Relaxed surfaces of CsLiCu2Si4O12 (C2/m)

Miller indices refer to the conventional cell with roughly a = 5.4 Å, b = 8.8 Å, c = 10.8 Å, beta = 97.0°. A slab's termination, or an adsorbate's site, needn't be the most stable one. Unless it was free, the lattice is the bulk crystal's, which may come from another functional.

A (201) slab (5 Cs, 10 Cu, 5 Li, 60 O and 20 Si atoms), relaxed in r2SCAN+U with the first 37 atoms held:
100
Lattice="8.7993 0 0 4.3996 11.409 0 0 0 29.0289" pbc="T T F"
Cs 4.4 10.531 12.633
O 6.597 8.232 13.25
O 11.001 8.232 13.25
O 4.4 1.089 13.32
Si 2.874 1.627 13.504
Si 5.925 1.627 13.504
O 8.799 5.527 13.665
O 2.796 5.657 13.758
O 6.004 5.657 13.758
Li 4.4 4.388 13.898
Cu 7.409 4.388 13.898
Cu 10.19 4.388 13.898
O 2.796 3.118 14.039
O 6.004 3.118 14.039
O 8.799 3.248 14.131
Si 2.874 7.148 14.293
Si 5.925 7.148 14.293
O 2.202 0.543 14.547
O 6.597 0.543 14.547
O 4.4 7.686 14.476
Cs 8.799 9.653 15.163
O 6.602 7.354 15.779
O 10.997 7.354 15.779
O 8.799 0.211 15.85
Si 1.525 0.749 16.033
Si 7.274 0.749 16.033
O 4.4 4.649 16.195
O 7.195 4.779 16.288
O 10.403 4.779 16.288
Cu 3.009 3.51 16.428
Cu 5.79 3.51 16.428
Li 8.799 3.51 16.428
O 1.604 2.24 16.569
O 7.195 2.24 16.569
O 4.4 2.37 16.661
Si 7.274 6.271 16.823
Si 10.325 6.271 16.823
Li 4.102 6.3 7.932
O 4.39 2.775 7.953
O 6.324 4.59 8
O 2.719 4.905 8.34
O 10.801 10.079 8.252
Cu 7.392 6.009 8.465
O 5.868 7.138 8.547
O 11.431 7.46 8.545
O 8.827 4.964 8.556
Cu 10.115 6.175 8.569
O 8.674 7.259 8.63
Cs 8.142 10.816 8.629
Si 5.686 3.382 8.781
Si 3.309 3.56 8.936
Si 11.489 8.984 9.137
O 4.321 9.121 9.383
O 6.58 2.246 9.495
O 2.358 2.418 9.567
Si 5.315 7.934 9.825
O 4.613 3.981 9.997
O 6.417 8.797 10.698
O 10.998 9.125 10.729
O 8.853 2.093 10.78
Si 7.296 2.474 10.949
O 4.635 6.75 10.869
Si 1.576 2.592 11
Cu 5.901 5.369 11.081
Cu 3.022 5.656 11.219
O 10.22 6.651 11.208
O 7.39 6.491 11.299
O 7.136 4.002 11.418
O 1.776 4.107 11.466
Li 8.883 5.284 11.551
Si 7.316 8.011 11.802
Si 10.27 8.141 11.77
O 2.169 1.476 12.043
O 8.756 8.717 11.972
O 6.67 1.446 12.056
O 6.597 11.086 17.046
O 10.994 11.09 17.044
O 8.784 6.775 17.068
Cs 4.364 8.894 17.994
O 11.067 6.409 18.249
O 6.431 6.379 18.25
O 8.797 10.846 18.282
Si 7.218 11.13 18.588
Si 10.372 11.142 18.585
O 8.785 3.622 18.841
Li 4.341 2.315 18.914
Si 5.536 5.242 18.924
Cu 1.384 2.499 19.036
Cu 7.42 2.467 19.02
O 2.729 3.818 19.006
O 8.809 1.338 19.095
O 5.99 3.775 19.077
O 2.722 1.223 19.198
O 6.054 1.235 19.187
Si 2.62 5.37 19.495
O 6.673 9.922 19.458
O 10.953 9.971 19.475
O 4.27 5.803 19.651
Cs 8.964 8.166 20.562
O 10.581 5.723 20.769

A (11-3) slab (4 Cs, 8 Cu, 4 Li, 48 O and 16 Si atoms), relaxed in r2SCAN+U with the first 28 atoms held:
80
Lattice="5.1505 0 0 -2.5002 16.7464 0 0 0 28.1252" pbc="T T F"
Cu 2.722 11.321 12.142
Si 1.347 15.646 12.201
O -1.139 13.37 12.358
O 3.964 0.482 12.641
O 1.605 6.521 12.573
O -0.943 10.379 12.856
Si 1.722 8.103 13.012
Cu 0.347 12.428 13.072
O 1.271 14.647 13.431
O 1.843 11.619 13.698
O 0.42 8.346 13.959
O 2.993 8.273 14.046
Si -0.884 9.317 14.033
Si 4.087 1.187 14.125
O 0.209 2.231 14.112
Cs 4.177 5.252 14.079
Li 2.927 13.625 14.079
O 2.782 2.158 14.199
O -1.14 15.631 14.46
O -0.568 12.603 14.727
Si 1.481 2.401 15.146
Cu 0.356 14.823 15.086
O 4.146 0.125 15.302
O -0.761 10.022 15.517
O 1.598 3.983 15.585
O 1.842 13.88 15.8
Si -0.644 11.604 15.957
Cu -2.019 15.929 16.016
Cs 1.346 14.88 8.401
Li 2.468 6.372 8.482
O 0.054 11.925 8.534
O 2.519 12.039 8.467
O 3.332 8.046 8.699
O 4.104 5.419 8.869
O 1.244 9.728 9.342
Si 1.332 11.323 9.384
Si -1.295 12.19 9.366
Cu -0.491 7.156 9.488
O 4.073 2.827 9.741
O -1.209 13.795 9.731
O 1.242 6.643 9.913
Si 4.061 4.343 10.121
Cu 2.597 8.772 10.187
O -1.419 11.12 10.547
O -1.024 8.166 10.94
O 1.316 11.986 10.921
O 2.722 4.725 11.044
Cs 1.45 1.844 11.055
O 0.115 4.716 11.243
Si 1.426 5.668 11.182
Li -0.046 9.791 11.166
Si -1.187 14.47 11.226
O 2.616 15.375 11.22
O 0.065 15.518 11.186
O 1.737 9.136 11.789
O 1.47 1.359 16.342
O 3.055 5.751 16.913
O 0.65 11.717 16.922
O 3.217 11.877 16.87
Li 3.28 0.759 17.028
Si 1.767 4.77 17.028
Si 1.88 12.768 16.965
O -0.569 15.326 17.116
O 4.293 2.428 17.226
O 0.457 5.694 17.162
O 2.171 16.124 17.566
Cs 1.688 8.811 17.892
Cu 0.653 1.75 17.964
Si -0.897 6.006 18.051
O 1.982 3.686 18.19
O 1.917 13.48 18.401
O -0.9 7.492 18.581
O 2.03 0.797 18.729
Si -0.553 15.934 18.742
Cu 3.629 3.19 18.79
Si 2.075 15.034 18.791
O 4.094 4.938 19.259
O -0.209 2.238 19.463
O -1.728 15.25 19.626
O 0.749 15.45 19.567
